Relaxed structures from a DFT study of Ag on Zn's site at the intrinsic stacking fault on (111) in ZnTe (F-43m)

They can include metastable forms and reference structures, such as a clean host or a free molecule. Learned potentials proposed many of the starting structures, and made any amorphous part.

A guest at one site (AgTe96Zn95, charge -1), relaxed in r2SCAN:
192
Lattice="12.9704 -7.4884 0 0 14.9769 0 0 0 28.2747" pbc="T T T"
Te 6.484 -3.744 2.627
Te 10.811 -3.746 2.633
Te 0 0 2.631
Te 4.323 0 2.632
Te 8.646 0.001 2.627
Te 2.162 3.744 2.632
Te 6.483 3.743 2.633
Te 10.81 3.745 2.627
Te 0 7.487 2.627
Te 4.324 7.487 2.627
Te 8.648 7.489 2.627
Te 2.162 11.236 2.633
Zn 8.645 -4.991 3.514
Zn 2.162 -1.245 3.525
Zn 6.485 -1.248 3.518
Zn 10.807 -1.247 3.514
Zn 0.003 2.495 3.525
Zn 4.321 2.495 3.525
Zn 8.649 2.497 3.514
Zn 2.162 6.241 3.518
Zn 6.487 6.241 3.514
Zn 10.809 6.24 3.518
Zn 0.001 9.983 3.514
Zn 4.323 9.983 3.514
Te 8.643 -4.989 6.153
Te 2.162 -1.243 6.165
Te 6.483 -1.247 6.159
Te 10.804 -1.247 6.153
Te 0.005 2.493 6.165
Te 4.319 2.493 6.165
Te 8.65 2.499 6.153
Te 2.162 6.238 6.159
Te 6.49 6.242 6.153
Te 10.811 6.241 6.159
Te 0.001 9.98 6.153
Te 4.322 9.98 6.153
Zn 10.805 -6.235 7.044
Zn 8.644 -2.495 7.05
Zn 12.964 -2.496 7.044
Zn 10.809 1.248 7.045
Zn 6.489 1.254 7.044
Zn 4.33 4.993 7.044
Zn 8.65 4.994 7.05
Zn 2.162 8.733 7.05
Zn 6.485 8.736 7.045
Zn 0.003 12.475 7.044
Zn 4.321 12.475 7.044
Zn 2.162 1.248 7.094
Te 10.8 -6.235 9.677
Te 8.647 -2.496 9.689
Te 12.962 -2.492 9.677
Te 2.162 1.248 9.722
Te 10.809 1.248 9.683
Te 6.493 1.253 9.677
Te 4.332 4.997 9.677
Te 8.647 4.992 9.689
Te 2.162 8.736 9.689
Te 6.485 8.736 9.682
Te 0 12.471 9.677
Te 4.323 12.471 9.677
Zn 10.81 -3.745 10.589
Zn 4.347 -0.013 10.593
Zn 8.647 0.002 10.58
Zn 12.968 -0.001 10.58
Zn 6.484 3.744 10.589
Zn 10.811 3.743 10.58
Zn 2.162 3.771 10.593
Zn 4.326 7.487 10.58
Zn 8.647 7.491 10.58
Zn 12.947 7.475 10.593
Zn 2.162 11.234 10.589
Zn 6.483 11.231 10.58
Te 10.826 -3.755 13.239
Te 4.398 -0.043 13.2
Te 8.674 -0.011 13.23
Te 12.966 0.029 13.23
Te 6.467 3.734 13.239
Te 10.786 3.726 13.23
Te 2.162 3.83 13.2
Te 12.896 7.445 13.2
Te 4.328 7.517 13.23
Te 8.62 7.478 13.23
Te 6.508 11.214 13.23
Te 2.162 11.253 13.239
Zn 4.355 -2.484 14.101
Zn 8.665 -2.507 14.111
Ag 2.162 1.248 14.149
Zn 6.49 1.214 14.101
Zn 10.809 1.248 14.123
Zn 0.027 5.013 14.101
Zn 4.296 5.014 14.101
Zn 8.629 4.982 14.111
Zn 12.938 5.005 14.101
Zn 6.485 8.736 14.123
Zn 10.803 8.702 14.101
Zn 2.162 8.757 14.111
Te 4.325 -2.485 16.773
Te 8.649 -2.497 16.775
Te 6.477 1.241 16.773
Te 10.809 1.248 16.783
Te 0.01 4.988 16.773
Te 4.314 4.989 16.773
Te 8.645 4.991 16.775
Te 12.969 5.003 16.772
Te 2.162 8.739 16.775
Te 6.485 8.737 16.783
Te 10.817 8.73 16.772
Te 2.162 1.248 16.891
Zn 10.817 -3.749 17.645
Zn 6.477 3.74 17.645
Zn 2.162 11.242 17.645
Zn 6.477 -3.737 17.653
Zn 0.017 0.01 17.692
Zn 4.307 0.01 17.693
Zn 8.637 0.004 17.653
Zn 2.162 3.725 17.692
Zn 10.817 3.751 17.653
Zn 0.002 7.478 17.653
Zn 4.322 7.478 17.653
Zn 8.657 7.492 17.653
Te 6.49 -3.744 20.31
Te 10.813 -3.747 20.305
Te 4.339 -0.009 20.346
Te 8.649 -0.004 20.31
Te 6.481 3.742 20.305
Te 10.804 3.745 20.31
Te 2.162 3.762 20.346
Te 0.003 7.492 20.31
Te 4.321 7.492 20.31
Te 8.645 7.484 20.31
Te 12.955 7.479 20.346
Te 2.162 11.238 20.305
Zn 8.651 -4.995 21.184
Zn 6.496 -1.254 21.208
Zn 10.813 -1.251 21.184
Zn 2.162 -1.245 21.196
Zn 0.003 2.495 21.196
Zn 4.321 2.495 21.196
Zn 8.643 2.494 21.184
Zn 6.481 6.238 21.184
Zn 10.798 6.234 21.208
Zn 2.162 6.252 21.208
Zn 0 9.989 21.184
Zn 4.323 9.989 21.184
Te 8.649 -4.994 23.84
Te 10.811 -1.249 23.84
Te 8.645 2.495 23.84
Te 6.483 6.239 23.84
Te 0 9.987 23.84
Te 4.324 9.987 23.84
Te 12.969 -4.991 23.851
Te 6.493 -1.253 23.858
Te 4.325 2.497 23.851
Te 2.162 6.249 23.858
Te 10.801 6.236 23.858
Te 2.162 13.727 23.851
Zn 10.808 -6.241 24.728
Zn 4.325 -2.496 24.728
Zn 8.655 -2.501 24.729
Zn 2.162 1.248 24.727
Zn 6.486 1.247 24.728
Zn 10.809 1.248 24.719
Zn 0 4.993 24.728
Zn 4.323 4.993 24.728
Zn 8.639 4.988 24.729
Zn 2.162 8.746 24.729
Zn 6.485 8.737 24.719
Zn -0.001 12.48 24.728
Te 10.808 -6.241 27.377
Te 4.324 -2.496 27.377
Te 8.651 -2.499 27.378
Te 2.162 1.248 27.377
Te 6.485 1.248 27.377
Te 10.809 1.248 27.37
Te 0 4.993 27.377
Te 4.323 4.993 27.377
Te 8.643 4.99 27.378
Te 2.162 8.741 27.378
Te 6.485 8.736 27.37
Te 0 12.481 27.377
Zn 6.486 -3.745 28.257
Zn 10.812 -3.746 28.264
Zn 0 0 28.261
Zn 4.324 0 28.261
Zn 8.648 0 28.257
Zn 2.162 3.744 28.261
Zn 6.482 3.743 28.264
Zn 10.808 3.744 28.257
Zn 0 7.49 28.257
Zn 4.324 7.49 28.257
Zn 8.646 7.488 28.257
Zn 2.162 11.236 28.264

A guest at one site (AgTe96Zn95, charge -1), relaxed in r2SCAN:
192
Lattice="12.9704 -7.4884 0 0 14.9769 0 0 0 28.2747" pbc="T T T"
Te 6.474 -3.738 2.621
Te 10.809 -3.748 2.628
Te 0 0 2.633
Te 4.32 0.001 2.628
Te 8.647 0 2.634
Te 2.162 3.741 2.628
Te 10.812 3.746 2.628
Te 6.497 3.751 2.621
Te 0 7.475 2.621
Te 4.324 7.488 2.634
Te 8.65 7.49 2.628
Te 2.159 11.235 2.628
Zn 8.635 -4.985 3.502
Zn 10.808 -1.254 3.521
Zn 2.161 -1.247 3.534
Zn 6.481 -1.244 3.521
Zn 0 2.495 3.534
Zn 4.336 2.503 3.503
Zn 8.653 2.498 3.521
Zn 2.163 6.234 3.522
Zn 6.49 6.244 3.521
Zn 10.81 6.241 3.534
Zn 0 9.97 3.502
Zn 4.318 9.987 3.521
Te 8.626 -4.98 6.133
Te 4.345 2.508 6.133
Te 0 9.96 6.133
Te 10.808 -1.26 6.161
Te 2.152 -1.242 6.167
Te 6.476 -1.242 6.161
Te 0 2.485 6.167
Te 8.657 2.501 6.161
Te 2.162 6.229 6.161
Te 6.495 6.246 6.161
Te 10.819 6.246 6.167
Te 4.313 9.99 6.161
Zn 8.636 -2.495 7.044
Zn 10.814 1.238 7.044
Zn 6.492 1.258 7.044
Zn 4.335 4.993 7.044
Zn 2.157 8.726 7.044
Zn 6.479 8.746 7.044
Zn 10.779 -6.223 7.057
Zn 4.309 -2.488 7.057
Zn 2.192 1.265 7.058
Zn 0 4.975 7.057
Zn 8.662 5.001 7.057
Zn 0 12.446 7.057
Te 10.735 -6.198 9.656
Te 4.306 -2.486 9.698
Te 8.623 -2.48 9.686
Te 10.807 1.219 9.686
Te 2.236 1.29 9.656
Te 6.512 1.261 9.686
Te 0 4.972 9.698
Te 4.348 5.008 9.686
Te 8.665 5.003 9.698
Te 2.164 8.707 9.686
Te 6.459 8.749 9.686
Te 0 12.396 9.656
Zn 10.777 -3.756 10.553
Zn 6.466 -3.733 10.567
Ag 0 0 10.583
Zn 4.33 0.034 10.553
Zn 8.647 0 10.571
Zn 2.195 3.732 10.553
Zn 10.836 3.722 10.553
Zn 6.505 3.755 10.566
Zn 0 7.466 10.566
Zn 4.324 7.488 10.571
Zn 8.641 7.522 10.553
Zn 2.135 11.211 10.553
Te 10.808 -3.756 13.226
Te 6.484 -3.744 13.231
Te 4.315 0.006 13.226
Te 8.647 0 13.233
Te 2.163 3.733 13.226
Te 6.487 3.745 13.231
Te 10.819 3.749 13.226
Te 0 7.487 13.231
Te 4.324 7.488 13.233
Te 8.656 7.495 13.226
Te 2.152 11.237 13.226
Te 0.001 0 13.33
Zn 10.829 -6.252 14.149
Zn 4.315 -2.492 14.105
Zn 8.657 -2.502 14.11
Zn 2.142 1.236 14.149
Zn 6.475 1.242 14.11
Zn 10.809 1.259 14.11
Zn 0 4.983 14.105
Zn 4.314 4.986 14.11
Zn 8.655 4.997 14.105
Zn 2.162 8.748 14.11
Zn 6.495 8.73 14.11
Zn 0 12.504 14.149
Te 10.798 -6.234 16.813
Te 4.321 -2.495 16.776
Te 8.647 -2.496 16.777
Te 6.487 1.248 16.777
Te 10.809 1.247 16.777
Te 2.174 1.255 16.813
Te 0 4.989 16.776
Te 4.325 4.993 16.777
Te 8.65 4.994 16.776
Te 2.162 8.736 16.777
Te 6.485 8.737 16.777
Te 0 12.468 16.813
Zn 6.483 -3.743 17.657
Zn 10.807 -3.738 17.672
Zn 0.001 0 17.661
Zn 4.33 -0.002 17.673
Zn 8.647 0 17.658
Zn 6.489 3.746 17.657
Zn 10.805 3.74 17.673
Zn 2.164 3.75 17.673
Zn 0.001 7.485 17.657
Zn 4.324 7.488 17.658
Zn 8.641 7.487 17.672
Zn 2.167 11.228 17.672
Te 6.487 -3.745 20.311
Te 10.809 -3.739 20.323
Te 0 0 20.318
Te 4.328 -0.003 20.323
Te 8.647 0 20.311
Te 2.162 3.749 20.323
Te 6.484 3.743 20.311
Te 10.804 3.742 20.323
Te 0 7.49 20.311
Te 4.324 7.488 20.311
Te 8.643 7.485 20.323
Te 2.167 11.23 20.323
Zn 8.648 -4.993 21.195
Zn 6.49 -1.251 21.198
Zn 2.161 -1.248 21.196
Zn 10.81 -1.243 21.198
Zn 0.001 2.495 21.196
Zn 4.324 2.496 21.195
Zn 8.643 2.494 21.198
Zn 2.162 6.245 21.198
Zn 6.482 6.238 21.198
Zn 10.81 6.241 21.196
Zn 0 9.985 21.195
Zn 4.328 9.982 21.198
Te 8.647 -4.992 23.846
Te 2.162 -1.248 23.846
Te 6.488 -1.249 23.846
Te 10.809 -1.246 23.846
Te 0 2.496 23.845
Te 4.324 2.496 23.846
Te 8.645 2.495 23.846
Te 2.162 6.243 23.846
Te 6.483 6.239 23.846
Te 10.809 6.24 23.845
Te 0 9.984 23.846
Te 4.326 9.983 23.846
Zn 10.809 -6.241 24.73
Zn 4.324 -2.496 24.726
Zn 8.649 -2.497 24.732
Zn 2.162 1.248 24.73
Zn 6.485 1.247 24.732
Zn 10.809 1.249 24.732
Zn 0 4.992 24.726
Zn 4.322 4.992 24.732
Zn 8.648 4.992 24.726
Zn 2.163 8.738 24.732
Zn 6.487 8.735 24.732
Zn 0 12.481 24.73
Te 10.81 -6.241 27.375
Te 4.321 -2.495 27.369
Te 8.648 -2.496 27.376
Te 2.161 1.248 27.375
Te 6.486 1.248 27.376
Te 10.809 1.248 27.376
Te 0 4.989 27.369
Te 4.324 4.992 27.376
Te 8.65 4.994 27.369
Te 2.162 8.736 27.376
Te 6.485 8.736 27.376
Te 0 12.481 27.375
Zn 6.481 -3.742 28.257
Zn 10.81 -3.745 28.263
Zn 0 0 28.268
Zn 4.323 -0.001 28.263
Zn 8.647 0 28.266
Zn 2.161 3.744 28.263
Zn 6.49 3.747 28.257
Zn 10.809 3.745 28.263
Zn 0 7.483 28.257
Zn 4.324 7.488 28.266
Zn 8.648 7.488 28.263
Zn 2.162 11.234 28.263

A guest at one site (AgTe96Zn95, charge -1), relaxed in r2SCAN:
192
Lattice="12.9704 -7.4884 0 0 14.9769 0 0 0 28.2747" pbc="T T T"
Te 6.49 -3.747 2.634
Te 10.809 -3.744 2.633
Te 0 0 2.632
Te 4.324 0 2.633
Te 8.647 0 2.625
Te 2.162 3.744 2.633
Te 6.481 3.742 2.634
Te 10.809 3.744 2.633
Te 0 7.493 2.634
Te 4.324 7.488 2.625
Te 8.647 7.488 2.633
Te 2.162 11.233 2.633
Zn 8.65 -4.994 3.52
Zn 2.162 -1.248 3.517
Zn 6.487 -1.248 3.512
Zn 10.809 -1.247 3.512
Zn 0 2.496 3.517
Zn 4.321 2.494 3.52
Zn 8.646 2.495 3.512
Zn 2.163 6.242 3.512
Zn 6.484 6.24 3.512
Zn 10.81 6.241 3.517
Zn 0 9.988 3.52
Zn 4.325 9.983 3.512
Te 8.65 -4.994 6.164
Te 2.161 -1.248 6.162
Te 6.486 -1.247 6.157
Te 10.808 -1.248 6.157
Te 0 2.495 6.162
Te 4.321 2.494 6.164
Te 8.648 2.495 6.157
Te 2.163 6.24 6.157
Te 6.485 6.241 6.157
Te 10.81 6.241 6.162
Te 0 9.988 6.164
Te 4.323 9.984 6.157
Zn 4.325 -2.497 7.043
Zn 8.646 -2.496 7.045
Zn 6.486 1.249 7.045
Zn 10.81 1.247 7.045
Zn 0 4.993 7.043
Zn 4.325 4.992 7.045
Zn 8.646 4.992 7.043
Zn 2.162 8.735 7.045
Zn 6.485 8.737 7.045
Zn 10.812 -6.242 7.058
Zn 2.16 1.246 7.058
Zn 0 12.484 7.058
Te 10.813 -6.243 9.697
Te 4.325 -2.497 9.682
Te 8.645 -2.495 9.685
Te 2.158 1.246 9.697
Te 6.488 1.25 9.685
Te 10.81 1.245 9.685
Te 0 4.994 9.682
Te 4.327 4.993 9.685
Te 8.646 4.991 9.682
Te 2.162 8.734 9.685
Te 6.484 8.738 9.685
Te 0 12.485 9.697
Zn 6.484 -3.744 10.585
Zn 10.808 -3.74 10.578
Zn 0.001 0 10.629
Zn 4.328 -0.001 10.579
Zn 8.647 0 10.581
Zn 2.163 3.748 10.579
Zn 6.487 3.745 10.585
Zn 10.806 3.741 10.578
Zn 0 7.487 10.585
Zn 4.324 7.488 10.581
Zn 8.644 7.487 10.578
Zn 2.165 11.23 10.578
Te 6.487 -3.745 13.233
Te 10.809 -3.734 13.22
Te 4.332 -0.006 13.22
Te 8.647 0 13.228
Te 6.484 3.743 13.233
Te 10.8 3.739 13.22
Te 2.162 3.754 13.22
Te 0 7.49 13.233
Te 4.324 7.488 13.228
Te 8.638 7.483 13.22
Te 2.171 11.228 13.22
Te 0 0 13.266
Zn 10.785 -6.227 14.141
Zn 4.323 -2.496 14.136
Zn 8.649 -2.495 14.129
Zn 6.485 1.245 14.129
Zn 10.806 1.249 14.129
Zn 2.185 1.261 14.141
Zn 0 4.992 14.136
Zn 4.321 4.993 14.129
Zn 8.647 4.992 14.136
Zn 2.164 8.738 14.129
Zn 6.485 8.734 14.129
Zn 0 12.453 14.141
Te 10.734 -6.197 16.747
Te 2.237 1.291 16.747
Te 0 12.394 16.748
Te 4.308 -2.487 16.783
Te 8.626 -2.479 16.778
Te 10.805 1.22 16.778
Te 6.512 1.258 16.778
Te 0 4.974 16.783
Te 4.346 5.01 16.778
Te 8.663 5.001 16.783
Te 2.166 8.709 16.778
Te 6.459 8.746 16.778
Zn 10.78 -3.756 17.644
Zn 4.329 0.031 17.643
Zn 2.192 3.733 17.643
Zn 10.834 3.724 17.644
Zn 8.642 7.519 17.644
Zn 2.138 11.213 17.644
Zn 6.468 -3.734 17.654
Ag 0 0 17.682
Zn 8.648 0 17.666
Zn 6.503 3.754 17.654
Zn 0.001 7.468 17.654
Zn 4.324 7.488 17.666
Te 6.485 -3.744 20.308
Te 10.817 -3.749 20.305
Te 4.315 -0.005 20.305
Te 8.647 0 20.316
Te 2.154 3.739 20.305
Te 6.486 3.744 20.308
Te 10.809 3.753 20.305
Te 0 7.488 20.308
Te 4.324 7.488 20.316
Te 8.656 7.484 20.305
Te 2.162 11.242 20.305
Te 0 0 20.419
Zn 8.655 -4.997 21.175
Zn 10.811 -1.259 21.182
Zn 2.144 -1.238 21.219
Zn 6.475 -1.244 21.182
Zn 0 2.475 21.219
Zn 4.317 2.492 21.175
Zn 8.656 2.503 21.182
Zn 2.161 6.229 21.181
Zn 6.496 6.245 21.182
Zn 10.827 6.251 21.219
Zn 0 9.993 21.175
Zn 4.315 9.991 21.182
Te 8.65 -4.994 23.836
Te 6.487 -1.252 23.841
Te 10.811 -1.245 23.841
Te 4.321 2.494 23.836
Te 8.644 2.496 23.841
Te 2.16 6.243 23.841
Te 6.484 6.237 23.841
Te 0 9.988 23.836
Te 4.327 9.985 23.841
Te 2.178 -1.257 23.875
Te 0 2.514 23.875
Te 10.794 6.231 23.875
Zn 10.811 -6.242 24.726
Zn 4.334 -2.502 24.739
Zn 8.651 -2.498 24.715
Zn 2.16 1.247 24.726
Zn 6.482 1.246 24.715
Zn 10.809 1.252 24.715
Zn 0.001 5.004 24.739
Zn 4.321 4.99 24.715
Zn 8.638 4.986 24.739
Zn 2.162 8.74 24.715
Zn 6.489 8.734 24.715
Zn 0 12.483 24.726
Te 10.807 -6.24 27.381
Te 4.331 -2.501 27.389
Te 8.649 -2.497 27.371
Te 2.164 1.249 27.381
Te 6.484 1.247 27.371
Te 10.809 1.25 27.371
Te 0 5.001 27.389
Te 4.322 4.991 27.371
Te 8.64 4.988 27.389
Te 2.162 8.739 27.371
Te 6.487 8.735 27.371
Te 0 12.479 27.381
Zn 8.647 0 28.249
Zn 4.324 7.488 28.249
Zn 6.493 -3.749 28.26
Zn 10.809 -3.744 28.258
Zn 0 0 28.257
Zn 4.324 -0.001 28.258
Zn 2.162 3.745 28.258
Zn 6.478 3.74 28.26
Zn 10.808 3.744 28.258
Zn 0 7.497 28.26
Zn 8.647 7.488 28.258
Zn 2.163 11.232 28.258

A guest at one site (AgTe96Zn95, charge -1), relaxed in r2SCAN:
192
Lattice="12.9704 -7.4884 0 0 14.9769 0 0 0 28.2747" pbc="T T T"
Zn 0.019 0.011 0.003
Zn 4.305 0.011 0.003
Zn 2.162 3.723 0.003
Te 6.489 -3.744 2.627
Te 10.812 -3.746 2.623
Te 8.649 -0.003 2.627
Te 6.483 3.742 2.623
Te 10.806 3.744 2.627
Te 0.002 7.491 2.627
Te 4.322 7.491 2.627
Te 8.646 7.485 2.627
Te 2.162 11.236 2.623
Te 4.339 -0.009 2.66
Te 2.162 3.761 2.66
Te 12.956 7.48 2.66
Zn 8.651 -4.994 3.501
Zn 6.495 -1.254 3.524
Zn 10.812 -1.25 3.501
Zn 2.162 -1.245 3.511
Zn 0.003 2.495 3.511
Zn 4.322 2.495 3.511
Zn 8.644 2.494 3.501
Zn 6.483 6.238 3.501
Zn 10.8 6.235 3.524
Zn 2.162 6.251 3.524
Zn 0.001 9.988 3.501
Zn 4.324 9.988 3.501
Te 8.649 -4.993 6.157
Te 6.493 -1.252 6.174
Te 10.811 -1.249 6.157
Te -0.001 2.497 6.166
Te 4.325 2.497 6.166
Te 8.646 2.495 6.157
Te 2.162 6.248 6.174
Te 6.484 6.239 6.157
Te 10.802 6.236 6.174
Te 0 9.986 6.157
Te 4.324 9.986 6.157
Te 2.162 13.727 6.166
Zn 10.808 -6.241 7.043
Zn 4.325 -2.497 7.044
Zn 8.654 -2.5 7.046
Zn 2.162 1.248 7.042
Zn 6.486 1.248 7.043
Zn 10.809 1.248 7.036
Zn 0.001 4.993 7.043
Zn 4.324 4.993 7.043
Zn 8.641 4.988 7.046
Zn 2.162 8.744 7.046
Zn 6.486 8.736 7.036
Zn 0 12.48 7.044
Te 10.809 -6.24 9.692
Te 4.324 -2.497 9.692
Te 8.65 -2.498 9.694
Te 2.162 1.248 9.691
Te 6.486 1.248 9.692
Te 10.809 1.248 9.685
Te 0 4.992 9.692
Te 4.324 4.992 9.692
Te 8.645 4.991 9.694
Te 2.162 8.74 9.694
Te 6.486 8.736 9.685
Te 0 12.48 9.692
Zn 6.486 -3.746 10.578
Zn 10.811 -3.745 10.584
Zn 0.001 0 10.581
Zn 4.324 0 10.581
Zn 8.649 0 10.578
Zn 2.162 3.744 10.581
Zn 6.484 3.743 10.584
Zn 10.809 3.743 10.578
Zn -0.001 7.489 10.578
Zn 4.325 7.489 10.578
Zn 8.646 7.489 10.578
Zn 2.162 11.234 10.584
Te 10.808 -3.744 13.237
Te 0.001 0 13.234
Te 4.323 0 13.234
Te 8.648 0.002 13.232
Te 12.968 -0.001 13.232
Te 2.162 3.743 13.234
Te 6.486 3.744 13.237
Te 10.811 3.742 13.232
Te 4.326 7.487 13.232
Te 8.647 7.491 13.232
Te 2.162 11.232 13.237
Te 6.484 11.231 13.232
Zn 10.809 -6.241 14.132
Zn 4.324 -2.496 14.132
Zn 8.643 -2.494 14.126
Zn 2.162 1.248 14.137
Zn 6.485 1.247 14.132
Zn 10.809 1.248 14.134
Zn 0.001 4.992 14.132
Zn 4.323 4.992 14.132
Zn 8.651 4.995 14.126
Zn 2.162 8.731 14.126
Zn 6.485 8.736 14.134
Zn 0 12.481 14.132
Te 10.812 -6.239 16.779
Te 4.321 -2.494 16.779
Te 8.636 -2.49 16.772
Te 2.162 1.248 16.784
Te 6.483 1.25 16.779
Te 10.809 1.248 16.783
Te 0.001 4.989 16.779
Te 4.324 4.989 16.779
Te 8.659 4.999 16.772
Te 2.162 8.723 16.772
Te 6.486 8.737 16.783
Te 0.003 12.482 16.779
Zn 6.48 -3.742 17.676
Zn 10.797 -3.737 17.659
Zn 0.002 0.001 17.689
Zn 4.323 0.001 17.689
Zn 8.643 0.004 17.676
Zn 2.162 3.743 17.689
Zn 10.815 3.746 17.676
Zn 6.498 3.752 17.659
Zn -0.001 7.482 17.676
Zn 4.325 7.482 17.676
Zn 8.652 7.493 17.676
Zn 2.162 11.218 17.659
Te 6.476 -3.74 20.314
Te 10.788 -3.732 20.288
Te 0.01 0.006 20.32
Te 4.314 0.006 20.32
Te 8.639 0.006 20.314
Te 2.162 3.733 20.32
Te 10.819 3.749 20.314
Te 6.506 3.756 20.288
Te -0.001 7.478 20.314
Te 4.325 7.478 20.314
Te 8.656 7.495 20.314
Te 2.162 11.209 20.288
Zn 8.641 -4.983 21.198
Zn 12.941 -4.975 21.211
Zn 6.472 -1.24 21.208
Zn 10.798 -1.247 21.199
Zn 4.354 2.513 21.212
Zn 8.654 2.505 21.199
Zn 2.162 6.224 21.208
Zn 6.497 6.241 21.199
Zn 10.823 6.249 21.208
Zn 0.005 9.975 21.199
Zn 4.319 9.975 21.199
Zn 2.162 13.694 21.212
Te 12.898 -4.95 23.811
Te 6.469 -1.239 23.849
Te 10.786 -1.232 23.841
Te 4.397 2.538 23.811
Te 8.673 2.508 23.841
Te 12.968 2.468 23.841
Te 2.162 6.221 23.849
Te 10.826 6.25 23.849
Te 6.509 6.256 23.841
Te 4.326 9.956 23.841
Te 8.622 9.997 23.841
Te 2.162 13.644 23.811
Zn 10.804 -6.209 24.702
Zn 8.628 -2.485 24.715
Zn 12.941 -2.507 24.701
Ag 2.162 1.248 24.734
Zn 10.809 1.248 24.722
Zn 6.491 1.28 24.702
Zn 4.354 4.981 24.702
Zn 8.666 5.003 24.715
Zn 2.162 8.715 24.715
Zn 6.486 8.737 24.722
Zn 0.025 12.46 24.702
Zn 4.299 12.46 24.702
Te 10.817 -6.244 27.365
Te 4.323 -2.487 27.366
Te 8.647 -2.496 27.37
Te 6.477 1.244 27.366
Te 10.809 1.248 27.375
Te 0.008 4.987 27.365
Te 4.316 4.987 27.365
Te 8.648 4.992 27.37
Te 2.162 8.736 27.37
Te 6.486 8.737 27.375
Te 0.001 12.49 27.365
Te 2.162 1.248 27.475
Zn 6.476 -3.738 28.242
Zn 10.817 -3.749 28.237
Zn 8.637 0.005 28.242
Zn 6.478 3.74 28.237
Zn 10.819 3.751 28.242
Zn 0.001 7.477 28.242
Zn 4.323 7.477 28.242
Zn 8.658 7.494 28.242
Zn 2.162 11.241 28.237
